Ti3GeS4O (P-6m2)

This crystal was modelled from V3GeS4O (P-6m2; itself a randomly generated crystal) by replacing V by Ti.

VASP relaxed the cell in PBE, with PBE PAW potentials (O, S, Ti_sv, Ge_d), a 520 eV cutoff, Gaussian smearing of 0.1 eV. That geometry also served for LAK (VASP). A copy was also relaxed with the machine-learned potential CHGNet 0.3.0.

Computing times, on virtual CPUs of a shared server
Method | k-points | One run
PBE (VASP) | 5×5×9 | 2 min on 1 CPU
LAK (VASP) | 5×5×9 | 7 min on 2 CPUs
CHGNet 0.3.0 | n/a | under 1 s on 1 CPU
One run is the wall time to compute the 9-atom cell from scratch, at fixed geometry with those k-points, plus any analysis of its bands, orbitals and charges, which differs between methods.

A machine-learned potential finds that this structure, once disturbed, distorts and gains at least 342 meV per atom. The formation energy's elemental references include the S8 molecule. The density of states is a broadened average over interpolated bands, and can be 20% or more from the value at the Fermi level itself.

data_Ti3GeS4O
_symmetry_space_group_name_H-M 'P-6m2'
_symmetry_Int_Tables_number 187
_cell_length_a 7.196
_cell_length_b 7.196
_cell_length_c 3.582
_cell_angle_alpha 90
_cell_angle_beta 90
_cell_angle_gamma 120
loop_
_atom_site_label
_atom_site_fract_x
_atom_site_fract_y
_atom_site_fract_z
O1 0.6667 0.3333 0.5
S1 0.2869 0.1434 0
S2 0.3333 0.6667 0.5
Ti1 0.1347 0.2694 0.5
Ge1 0.6667 0.3333 0

Formation energy (eV/atom): PBE gives −0.931
Volume per atom (Å³): PBE gives 17.85, CHGNet 0.3.0 gives 17.46
Bulk modulus (GPa): CHGNet 0.3.0 gives 77
Density of states at E_F (states/eV per atom): PBE gives 0.69, LAK gives 0.60

It has no band gap in PBE, and the states at the Fermi level are mainly Ti d.

At 0 K, CHGNet 0.3.0 finds it unstable, with imaginary vibration at the zone centre (down to 38i cm⁻¹).